Relaxed structures from a DFT study of interstitial H near the interface of amorphous Al2O3 on amorphous InGaZnO4

They can include metastable forms and reference structures, such as a clean host or a free molecule. Learned potentials proposed many of the starting structures, and made any amorphous part.

A periodic cell (Al52Ga20HIn20O158Zn20, charge -1), relaxed in r2SCAN:
271
Lattice="11 0 0 0 11 0 0 0 25.6374" pbc="T T T"
O 7.589 9.479 0.222
O 0.299 9.917 0.244
Ga 8.319 3.758 0.32
In 2.584 3.944 0.493
Zn 6.958 0.248 0.682
Zn 3.573 0.538 0.687
O 5.734 7.186 0.681
In 9.428 9.089 1.05
Ga 5.705 5.294 1.086
O 8.982 5.33 1.114
In 3.597 7.51 1.072
O 1.408 7.718 1.134
O 5.85 3.218 1.182
In 10.965 6.142 1.181
O 3.849 5.385 1.306
O 3.09 2.2 1.643
O 9.104 2.661 1.605
Zn 0.006 2.887 1.643
O 3.365 9.8 1.585
O 0.421 0.966 1.744
Zn 1.489 9.642 1.844
O 0.948 4.463 2.18
O 5.828 0.277 2.343
O 9.655 7.544 2.531
O 8.812 10.598 2.454
Ga 5.82 2.108 2.584
O 6.397 5.53 2.874
Zn 8.457 5.814 2.978
Ga 10.384 0.294 3.094
O 4.306 7.681 3.083
Ga 2.847 2.015 3.439
Zn 8.877 2.867 3.51
O 0.414 9.719 3.491
In 4.288 9.863 3.485
O 1.057 6.699 3.689
O 7.194 2.066 3.808
O 4.603 2.659 3.896
Zn 4.994 4.674 3.991
Ga 1.339 4.855 3.977
Ga 10.749 7.972 3.966
O 2.908 0.339 4.128
In 7.392 10.911 4.123
O 9.374 4.538 4.262
Zn 2.882 7.092 4.258
In 6.038 7.3 4.292
O 1.625 2.986 4.36
O 6.049 9.365 4.437
O 10.119 1.456 4.491
O 3.205 5.163 4.564
O 7.939 6.863 4.979
Zn 1.615 10.179 5.037
O 2.957 8.812 5.104
Ga 5.675 2.405 5.536
O 6.174 4.199 5.534
O 8.778 10.062 5.473
Zn 0.119 2.949 5.671
O 10.651 8.107 5.759
O 6.543 0.863 5.911
O 0.851 4.907 5.895
In 8.29 4.96 5.971
O 5.037 6.793 6.103
In 2.781 4.044 6.407
In 9.774 0.543 6.502
O 4.109 2.322 6.602
In 8.671 8.225 6.58
Zn 0.282 6.528 6.75
O 0.829 10.738 6.716
In 3.86 8.271 6.92
O 9.686 2.642 7.009
Zn 2.711 0.922 7.109
O 1.469 2.528 7.184
O 4.112 10.378 7.273
Zn 5.64 5.378 7.375
O 9.4 6.285 7.381
O 1.721 7.681 7.604
In 6.343 10.78 7.63
O 7.011 8.758 7.732
O 7.415 4.435 7.793
Ga 0.801 9.299 7.906
O 3.989 4.497 8.047
O 8.407 0.403 8.121
In 8.061 2.556 8.511
O 6.047 1.879 8.642
Ga 4.371 2.694 8.612
O 10.089 9.047 8.592
In 0.213 3.046 8.815
Zn 8.519 5.52 9.034
O 4.175 8.304 9.007
O 3.314 1.123 9.1
Ga 3.868 10.194 9.192
O 5.911 6.088 9.258
O 10.971 1.06 9.419
O 1.937 9.749 9.354
O 9.412 3.825 9.65
Zn 2.228 7.601 9.582
In 6.285 8.126 9.627
O 5.722 10.325 9.71
O 1.608 3.944 10.021
In 9.364 10.945 9.98
Zn 1.656 0.52 10.122
Ga 9.939 7.93 10.126
O 8.28 7.091 10.2
Ga 4.636 5.283 10.306
O 4.424 3.423 10.413
O 0.43 6.939 10.353
Zn 6.154 1.166 10.505
O 8.093 1.53 10.52
O 3.19 6.432 10.728
Ga 2.774 3.098 11.277
O 9.772 9.397 11.289
In 0.996 5.355 11.615
O 2.103 1.45 11.693
In 9.093 2.867 11.764
O 3.392 9.334 11.814
O 5.382 5.851 12.001
Zn 7.464 6.325 11.966
Ga 4.216 7.46 11.974
O 5.91 8.399 11.95
O 5.43 1.031 12.18
O 10.907 3.623 12.292
O 8.145 4.624 12.41
Zn 5.026 10.242 12.429
O 2.632 4.4 12.544
O 10.043 1.069 12.749
Ga 0.872 1.257 13.04
Ga 9.794 8.988 13.107
H 4.187 2.805 13.245
O 8.323 7.789 13.18
Ga 2.288 9.089 13.314
Zn 4.263 4.8 13.415
O 0.524 8.28 13.441
O 3.251 7.354 13.506
Ga 5.649 2.228 13.608
O 7.597 2.292 13.649
O 0.338 5.643 13.663
Ga 6.718 8.402 13.803
O 1.526 10.742 13.867
Al 0.048 3.967 14.094
Al 7.788 4.123 14.071
O 6.24 10.127 14.1
O 5.957 4.166 14.254
O 0.982 2.48 14.356
O 9.486 10.01 14.586
In 9.17 1.175 14.728
Al 0.57 6.987 14.691
O 9.419 3.615 14.861
O 7.654 5.641 15.084
O 3.093 9.223 15.116
O 5.75 7.528 15.203
Al 3.637 7.483 15.322
O 5.339 1.509 15.378
O 4.088 5.687 15.357
Al 5.865 5.504 15.576
Al 1.925 10.453 15.607
Al 6.169 10.966 15.643
O 1.947 6.766 15.726
O 10.197 7.309 15.731
O 3.071 3.395 15.877
Al 1.415 2.509 16.102
O 0.658 4.263 16.052
Al 2.459 5.051 16.09
Al 9.809 9.057 16.059
O 7.809 0.383 16.204
Al 8.629 6.569 16.225
O 2.258 0.982 16.321
Al 4.609 2.772 16.449
O 8.158 8.357 16.371
O 0.465 9.712 16.382
O 10.564 1.869 16.562
Al 9.832 3.559 16.709
O 5.734 4.13 16.848
O 5.532 9.76 16.778
Al 6.476 8.187 16.91
O 8.08 2.852 17.284
O 9.013 5.143 17.254
O 3.981 7.669 17.299
O 6.816 6.387 17.366
Al 7.29 4.398 17.632
Al 7.897 1.185 17.78
Al 4.207 9.321 17.849
O 2.747 10.172 17.758
O 2.509 5.222 17.864
O 4.307 1.925 17.953
O 1.574 2.585 18.081
Al 1 9.597 18.084
Al 2.649 1.051 18.159
Al 2.748 6.882 18.336
O 10.362 3.523 18.54
Al 10.896 1.785 18.604
O 1.389 7.957 18.567
O 10.21 9.112 18.59
O 6.495 0.539 18.659
Al 1.175 4.299 18.678
O 6.709 8.496 18.714
O 9.314 0.826 18.772
O 0.871 0.212 18.85
O 0.159 5.755 18.974
Al 9.483 5.053 19.221
Al 7.231 6.808 19.157
O 8.97 6.856 19.338
Al 10.72 7.457 19.292
O 7.492 4.755 19.365
Al 5.129 1.522 19.489
O 4.56 9.36 19.651
Al 9.492 10.32 19.667
Al 6.391 9.978 19.782
O 3.343 0.906 19.923
O 3.478 6.745 19.949
O 1.923 4.232 20.366
O 5.971 6.401 20.361
O 0.459 1.927 20.459
O 6.002 2.811 20.473
O 8.001 10.154 20.511
Al 0.979 0.218 20.728
Al 4.86 7.776 20.738
Al 6.186 4.636 20.786
O 5.587 0.36 20.895
O 2.072 9.77 20.875
O 9.776 4.721 20.961
O 0.11 7.507 21.03
Al 3.763 10.481 20.955
Al 2.973 5.482 21.067
O 10.443 10.399 21.109
Al 1.32 2.996 21.488
O 6.206 8.778 21.49
O 4.404 4.59 21.656
Al 6.613 1.665 21.825
Al 0.066 5.795 21.807
Al 1.675 8.182 21.784
O 3.626 8.236 22.015
Al 7.604 9.614 22.142
O 1.836 6.286 22.155
O 8.28 2.343 22.263
O 7.206 4.858 22.318
Al 8.887 4.193 22.4
O 2.715 2.459 22.519
O 1.013 0.482 22.555
O 0.455 3.977 22.645
O 3.884 10.928 22.773
Al 4.165 3.376 22.923
Al 10.622 10.25 22.885
O 7.01 0.104 23.021
O 9.073 9.081 23.006
O 5.63 2.4 23.14
O 9.813 5.942 23.11
Al 2.489 0.857 23.319
O 0.781 8.868 23.291
O 5.045 6.441 23.648
Al 4.164 7.911 23.639
Al 6.598 5.757 23.724
Al 5.369 10.826 23.747
Al 9.299 7.465 23.771
Al 8.714 1.72 23.882
O 10.011 0.534 24.207
O 9.328 3.543 24.218
O 7.601 7.161 24.207
Al 0.114 3.946 24.335
O 5.374 9.123 24.267
O 4.079 3.482 24.692
O 2.845 8.047 24.769
O 2.168 0.539 24.981
Al 5.728 2.643 25.031
Al 1.062 8.396 25.021
O 6.714 4.605 25.113
O 5.213 0.809 25.234
O 7.516 1.952 25.192
O 1.008 5.159 25.223
O 10.283 7.667 25.24
Al 6.574 8.216 25.21
O 0.606 2.584 25.347
Al 0.461 0.749 25.509

A periodic cell (Al52Ga20HIn20O158Zn20, net moment 1 μB), relaxed in r2SCAN:
271
Lattice="11 0 0 0 11 0 0 0 25.6374" pbc="T T T"
O 7.577 9.487 0.241
Ga 8.31 3.754 0.324
O 0.281 9.916 0.257
In 2.58 3.948 0.506
Zn 6.933 0.257 0.665
Zn 3.563 0.528 0.667
O 5.729 7.198 0.754
Ga 5.699 5.301 1.097
O 8.973 5.323 1.134
In 3.578 7.503 1.097
In 9.409 9.085 1.066
O 5.846 3.225 1.191
In 10.946 6.139 1.184
O 1.381 7.714 1.175
O 3.843 5.376 1.349
O 3.088 2.191 1.643
O 9.091 2.656 1.62
Zn 10.993 2.889 1.645
O 3.34 9.814 1.606
O 0.421 0.967 1.756
Zn 1.464 9.638 1.858
O 0.929 4.468 2.202
O 5.826 0.28 2.356
O 8.797 10.601 2.475
Ga 5.79 2.111 2.582
O 9.631 7.55 2.566
O 6.385 5.532 2.901
Zn 8.444 5.816 2.983
Ga 10.367 0.304 3.092
O 4.26 7.684 3.119
Ga 2.833 2.011 3.433
Zn 8.837 2.875 3.51
O 0.395 9.729 3.518
In 4.264 9.865 3.494
O 7.146 2.086 3.845
O 1.019 6.699 3.768
O 4.581 2.674 3.902
Zn 4.954 4.683 3.978
Ga 1.319 4.853 3.996
Ga 10.721 7.991 4
In 7.36 10.903 4.117
O 2.916 0.356 4.173
O 9.342 4.535 4.285
Zn 2.842 7.112 4.299
In 6.013 7.301 4.29
O 1.627 2.984 4.375
O 10.09 1.462 4.499
O 6.015 9.366 4.462
O 3.18 5.175 4.601
O 7.909 6.871 5.011
Zn 1.599 10.216 5.043
O 2.929 8.833 5.15
Ga 5.701 2.405 5.504
O 8.744 10.035 5.464
O 6.139 4.219 5.553
Zn 0.108 2.912 5.66
O 10.633 8.115 5.813
O 6.548 0.861 5.939
O 0.822 4.857 5.928
In 8.245 4.962 5.976
O 5.035 6.81 6.128
In 2.774 4.015 6.403
In 9.724 0.525 6.476
O 4.136 2.317 6.616
In 8.629 8.218 6.59
Zn 0.238 6.484 6.733
O 0.766 10.729 6.718
In 3.849 8.273 6.942
O 9.7 2.611 7.047
Zn 2.742 0.892 7.131
O 1.484 2.476 7.188
Zn 5.618 5.362 7.353
O 9.36 6.272 7.403
O 4.092 10.361 7.372
O 1.703 7.618 7.598
In 6.283 10.796 7.664
O 7.394 4.391 7.811
O 6.987 8.786 7.764
Ga 0.744 9.228 7.82
O 8.388 0.388 8.132
O 3.971 4.496 8.075
In 8.051 2.524 8.534
Ga 4.392 2.683 8.576
O 10.057 9.007 8.602
O 6.044 1.838 8.674
In 0.196 3.031 8.767
Zn 8.49 5.488 9.038
O 4.145 8.247 9.05
O 3.314 1.141 9.149
O 5.908 6.091 9.254
O 1.857 9.733 9.279
Ga 3.805 10.126 9.319
Zn 2.191 7.54 9.546
O 10.884 1.135 9.584
In 6.28 8.126 9.621
O 9.413 3.796 9.673
O 5.679 10.316 9.791
Zn 1.601 0.512 10.028
O 1.649 3.868 9.996
In 9.317 10.891 9.963
Ga 9.942 7.873 10.119
O 8.265 7.054 10.229
Ga 4.627 5.274 10.265
O 4.51 3.414 10.4
O 0.432 6.874 10.367
Zn 6.096 1.159 10.557
O 8.035 1.475 10.583
O 3.144 6.379 10.783
Ga 2.856 2.977 11.171
O 9.716 9.347 11.278
O 3.312 9.394 11.501
In 1.117 5.243 11.567
O 2.175 1.353 11.652
In 9.177 2.796 11.727
Ga 4.221 7.49 11.918
O 5.396 5.93 11.989
Zn 7.517 6.258 11.972
O 5.808 8.531 12.015
O 5.199 1.188 12.232
O 0.011 3.487 12.309
O 8.177 4.537 12.392
O 2.781 4.19 12.546
Zn 4.875 10.322 12.496
O 10.095 0.954 12.728
Ga 0.885 1.321 12.928
Ga 2.103 9.144 12.893
Ga 9.715 8.98 13.091
O 8.271 7.755 13.197
Zn 4.382 4.772 13.344
O 0.482 8.261 13.283
O 3.23 7.699 13.458
O 0.453 5.589 13.559
Ga 5.972 1.988 13.658
O 7.823 2.161 13.718
Ga 6.675 8.463 13.762
O 1.59 10.691 13.762
O 5.908 3.799 13.958
Al 7.773 4.047 14.04
Al 0.093 3.941 14.106
H 4.059 10.093 14.074
O 6.461 10.256 14.057
O 0.947 2.377 14.387
Al 0.6 6.976 14.547
O 9.565 9.939 14.628
In 9.375 1.086 14.781
O 9.441 3.748 14.851
O 7.472 5.589 14.995
O 4.131 5.699 15.191
Al 3.632 7.487 15.234
O 5.712 7.628 15.186
O 5.396 1.455 15.384
O 3.241 9.341 15.459
Al 1.851 10.486 15.496
O 1.978 6.77 15.575
O 10.222 7.263 15.582
Al 6.345 10.978 15.66
O 3.098 3.388 15.819
Al 5.824 5.724 15.776
O 0.711 4.264 15.976
Al 2.461 5.054 16.036
Al 8.65 6.512 16.013
Al 1.441 2.496 16.119
Al 9.858 8.988 16.126
O 7.953 0.354 16.253
O 2.259 0.933 16.331
O 8.19 8.256 16.333
Al 4.631 2.763 16.412
O 0.53 9.678 16.368
O 10.549 1.882 16.53
Al 9.797 3.572 16.686
O 5.747 4.141 16.731
O 5.639 9.792 16.734
Al 6.529 8.228 16.962
Al 3.997 9.385 17.11
O 8.95 5.174 17.157
O 3.989 7.634 17.202
O 8.069 2.862 17.251
O 6.662 6.399 17.337
Al 7.276 4.398 17.608
Al 7.941 1.211 17.8
O 2.522 5.278 17.803
O 4.307 1.967 17.937
O 2.819 10.205 17.98
O 1.572 2.609 18.054
Al 1.056 9.63 18.109
Al 2.669 1.06 18.214
Al 2.81 6.93 18.363
O 10.337 3.543 18.492
O 1.393 7.957 18.505
O 10.202 9.133 18.508
O 6.493 0.597 18.595
Al 10.892 1.815 18.664
Al 1.205 4.34 18.662
O 6.794 8.527 18.701
O 0.868 0.248 18.847
O 9.316 0.843 18.825
O 0.146 5.76 18.904
Al 9.475 5.076 19.217
Al 7.23 6.825 19.163
O 7.493 4.797 19.319
O 8.977 6.868 19.3
Al 10.732 7.461 19.25
Al 5.134 1.58 19.497
Al 6.351 10.055 19.658
Al 9.443 10.284 19.669
O 4.676 9.351 19.851
O 3.372 0.975 19.953
O 3.479 6.761 19.971
O 1.927 4.253 20.348
O 5.965 6.431 20.347
O 0.46 1.95 20.46
O 6.002 2.882 20.457
O 7.934 10.063 20.494
Al 0.953 0.219 20.741
Al 6.163 4.684 20.812
Al 4.893 7.828 20.842
O 5.665 0.435 20.872
O 9.768 4.743 20.947
O 2.063 9.784 20.863
Al 3.767 10.489 20.92
O 0.125 7.52 20.984
Al 2.96 5.516 21.088
O 10.412 10.397 21.095
Al 1.32 3.025 21.492
O 4.39 4.63 21.684
Al 6.612 1.709 21.83
Al 0.041 5.824 21.811
Al 1.68 8.189 21.798
O 6.214 8.605 21.836
O 3.568 8.182 22.079
O 1.791 6.274 22.168
Al 7.576 9.595 22.169
O 8.28 2.371 22.261
O 7.201 4.896 22.325
Al 8.888 4.223 22.411
O 1 0.481 22.547
O 2.703 2.477 22.527
O 0.418 3.977 22.642
O 3.9 10.939 22.741
Al 4.152 3.402 22.94
Al 10.602 10.244 22.89
O 7.014 0.121 23.041
O 9.074 9.092 23.02
O 5.632 2.45 23.138
O 9.78 5.968 23.094
Al 2.49 0.851 23.3
O 0.769 8.868 23.296
Al 6.591 5.78 23.749
Al 4.155 7.913 23.688
Al 5.367 10.807 23.75
O 5.023 6.434 23.759
Al 9.271 7.479 23.793
Al 8.695 1.715 23.877
O 10.005 0.541 24.204
O 9.32 3.555 24.229
Al 0.11 3.931 24.342
O 7.595 7.162 24.277
O 5.302 9.148 24.389
O 4.066 3.488 24.708
O 2.814 8.03 24.807
O 2.159 0.526 24.962
Al 5.722 2.661 25.031
Al 1.043 8.394 25.034
O 6.709 4.607 25.126
O 5.203 0.829 25.223
O 7.51 1.963 25.198
O 0.995 5.147 25.235
O 10.274 7.662 25.254
Al 6.544 8.22 25.252
O 0.601 2.576 25.359
Al 0.455 0.744 25.507

A periodic cell (Al52Ga20HIn20O158Zn20, net moment 1 μB), relaxed in r2SCAN:
271
Lattice="11 0 0 0 11 0 0 0 25.6374" pbc="T T T"
O 7.582 9.487 0.214
O 0.294 9.918 0.217
Ga 8.295 3.768 0.315
In 2.567 3.954 0.496
O 5.688 7.175 0.615
Zn 7 0.27 0.729
Zn 3.574 0.551 0.71
Ga 5.686 5.298 1.078
O 8.953 5.351 1.078
In 3.573 7.519 1.082
O 1.394 7.723 1.126
In 9.421 9.097 1.051
O 5.851 3.242 1.171
In 10.946 6.149 1.188
O 3.832 5.391 1.307
O 3.085 2.219 1.648
O 9.088 2.68 1.6
Zn 10.991 2.898 1.648
O 3.341 9.811 1.589
O 0.401 0.972 1.732
Zn 1.463 9.649 1.844
O 0.934 4.48 2.174
O 5.809 0.303 2.348
O 8.765 10.638 2.414
O 9.635 7.555 2.531
Ga 5.78 2.136 2.577
O 6.382 5.564 2.854
Zn 8.431 5.831 2.949
Ga 10.344 0.312 3.074
O 4.281 7.7 3.088
Ga 2.824 2.042 3.446
Zn 8.848 2.894 3.508
O 0.375 9.738 3.484
In 4.252 9.885 3.497
O 1.031 6.725 3.697
O 7.152 2.111 3.813
O 4.576 2.701 3.892
Zn 4.964 4.717 3.971
Ga 1.316 4.882 3.98
Ga 10.714 7.991 3.983
O 2.884 0.371 4.149
In 7.351 10.939 4.122
O 9.36 4.575 4.237
Zn 2.853 7.13 4.278
In 6.02 7.333 4.293
O 1.597 3.017 4.353
O 10.086 1.482 4.464
O 6.008 9.398 4.46
O 3.183 5.2 4.577
O 7.923 6.906 4.986
Zn 1.576 10.207 5.034
O 2.935 8.85 5.127
O 8.752 10.064 5.437
Ga 5.693 2.449 5.503
O 6.151 4.256 5.518
Zn 0.114 2.968 5.667
O 10.644 8.146 5.785
O 6.548 0.907 5.927
O 0.833 4.929 5.908
In 8.277 4.998 5.949
O 5.038 6.843 6.122
In 9.748 0.554 6.449
In 2.774 4.1 6.424
O 4.116 2.373 6.596
In 8.634 8.254 6.579
O 0.809 10.771 6.735
Zn 0.258 6.548 6.754
In 3.856 8.31 6.938
O 9.709 2.639 7.015
Zn 2.707 0.953 7.094
O 1.48 2.551 7.184
Zn 5.646 5.405 7.339
O 4.116 10.422 7.323
O 9.37 6.323 7.39
O 1.725 7.689 7.619
In 6.309 10.844 7.665
O 7.402 4.428 7.77
O 7.013 8.847 7.804
Ga 0.787 9.3 7.884
O 8.405 0.424 8.107
O 4.003 4.541 8.086
In 8.056 2.553 8.472
O 6.043 1.87 8.635
Ga 4.382 2.713 8.55
O 10.095 9.055 8.639
In 0.221 3.063 8.797
Zn 8.475 5.534 9.008
O 3.276 1.197 9.131
O 4.173 8.337 9.053
O 5.951 6.125 9.242
Ga 3.83 10.238 9.227
O 1.917 9.786 9.349
O 9.391 3.821 9.617
Zn 2.248 7.623 9.58
O 10.869 1.181 9.66
In 6.296 8.162 9.652
O 5.617 10.416 9.893
In 9.304 10.887 9.944
O 1.716 3.887 9.985
Zn 1.586 0.537 10.114
Ga 9.984 7.892 10.141
Ga 4.68 5.267 10.243
O 8.318 7.058 10.253
O 4.558 3.394 10.391
O 0.504 6.941 10.409
Zn 6.059 1.323 10.564
O 8.015 1.479 10.579
O 3.204 6.386 10.737
Ga 2.885 2.978 11.172
O 9.776 9.366 11.316
In 9.181 2.84 11.612
In 1.258 5.332 11.567
O 2.17 1.383 11.723
O 3.373 9.309 11.802
Ga 4.24 7.472 11.944
O 5.448 5.896 11.967
Zn 7.525 6.23 11.951
O 5.893 8.469 11.972
O 10.957 3.674 12.123
O 5.176 1.227 12.271
Zn 5.031 10.312 12.262
O 8.133 4.484 12.421
O 2.838 4.204 12.529
O 10.092 1.158 12.821
Ga 0.921 1.278 13.047
Ga 9.784 8.886 13.089
O 8.292 7.707 13.233
Ga 2.266 9.045 13.257
Zn 4.367 4.896 13.372
O 0.536 8.211 13.446
O 3.283 7.296 13.49
Ga 5.874 2.041 13.717
O 0.592 5.541 13.669
Ga 6.682 8.43 13.758
O 1.447 10.687 13.848
O 7.714 2.162 13.885
Al 10.981 3.939 13.861
O 5.849 3.85 14.065
Al 7.759 4.018 14.076
O 6.25 10.185 14.063
O 1.019 2.596 14.331
O 9.489 9.908 14.576
Al 0.633 6.914 14.67
In 9.271 1.038 14.784
O 9.489 3.787 14.844
O 7.492 5.535 15.058
O 3.066 9.185 15.074
O 5.731 7.583 15.22
Al 3.657 7.473 15.304
H 3.135 1.167 15.448
O 5.221 1.419 15.415
O 4.14 5.662 15.369
O 10.205 7.212 15.647
Al 1.839 10.316 15.56
O 1.984 6.734 15.743
Al 6.18 10.915 15.661
Al 5.848 5.644 15.814
O 3.087 3.352 15.897
O 2.347 0.971 15.981
Al 9.796 8.952 16.037
Al 1.372 2.538 16.098
Al 2.51 5.034 16.117
Al 8.631 6.469 16.092
O 7.818 0.277 16.236
O 10.585 1.829 16.429
O 0.723 4.245 16.41
O 8.172 8.236 16.364
O 0.418 9.69 16.411
Al 4.625 2.767 16.509
Al 9.858 3.541 16.676
O 5.772 4.075 16.829
O 5.514 9.749 16.789
Al 6.487 8.203 16.929
O 8.11 2.762 17.234
O 8.95 5.1 17.208
O 3.955 7.695 17.285
O 6.678 6.372 17.354
Al 7.324 4.277 17.642
O 2.715 10.264 17.661
Al 7.912 1.112 17.791
Al 4.165 9.344 17.841
O 2.625 5.205 17.885
O 4.272 1.879 17.991
O 1.567 2.439 18.035
Al 0.969 9.58 18.12
Al 2.772 6.877 18.347
Al 2.655 1.022 18.368
O 10.336 3.46 18.526
Al 1.143 4.306 18.484
O 1.406 7.948 18.548
O 10.209 9.08 18.614
O 6.492 0.514 18.658
Al 10.894 1.76 18.723
O 6.743 8.483 18.708
O 9.343 0.777 18.767
O 0.124 5.739 18.844
O 0.885 0.181 18.9
Al 7.216 6.773 19.139
Al 9.48 5.023 19.224
O 7.494 4.704 19.342
O 8.952 6.812 19.321
Al 10.706 7.414 19.272
Al 5.149 1.468 19.534
O 4.543 9.342 19.621
Al 9.484 10.276 19.701
Al 6.383 9.936 19.805
O 3.359 0.851 20.013
O 3.477 6.751 19.964
O 1.868 4.229 20.274
O 5.96 6.359 20.327
O 0.463 1.895 20.494
O 6.014 2.771 20.465
O 7.992 10.151 20.526
Al 0.967 0.178 20.799
Al 6.165 4.598 20.786
Al 4.867 7.733 20.752
O 5.6 0.312 20.908
O 2.037 9.727 20.853
O 9.792 4.694 20.95
Al 2.951 5.441 21.016
O 0.113 7.45 20.996
Al 3.756 10.366 21.039
O 10.426 10.38 21.139
O 6.218 8.747 21.446
Al 1.317 3.029 21.463
O 4.378 4.538 21.597
Al 6.618 1.633 21.849
Al 0.075 5.771 21.827
Al 1.653 8.156 21.779
O 3.646 8.336 21.992
O 1.863 6.281 22.133
Al 7.586 9.603 22.16
O 8.277 2.332 22.257
O 7.192 4.851 22.294
Al 8.872 4.196 22.396
O 2.693 2.458 22.493
O 1.02 0.43 22.59
O 0.485 4.01 22.64
O 3.88 10.939 22.804
Al 4.149 3.365 22.913
Al 10.6 10.227 22.926
O 6.994 0.092 23.028
O 9.056 9.068 23.015
O 5.615 2.393 23.13
O 9.791 5.94 23.088
Al 2.486 0.875 23.34
O 0.756 8.822 23.277
O 5.025 6.451 23.496
Al 4.158 7.926 23.625
Al 6.569 5.763 23.696
Al 9.28 7.452 23.782
Al 5.364 10.841 23.787
Al 8.725 1.74 23.888
O 10.001 0.536 24.204
O 9.329 3.553 24.19
O 7.575 7.16 24.189
O 5.377 9.123 24.247
Al 0.111 3.958 24.334
O 4.059 3.485 24.676
O 2.837 8.041 24.75
O 2.171 0.566 24.999
Al 5.721 2.659 25.027
Al 1.052 8.382 25.019
O 6.681 4.605 25.073
O 7.515 1.971 25.183
O 0.994 5.177 25.215
O 10.268 7.663 25.239
Al 6.572 8.228 25.208
O 5.215 0.829 25.255
O 0.591 2.593 25.338
Al 0.458 0.757 25.514
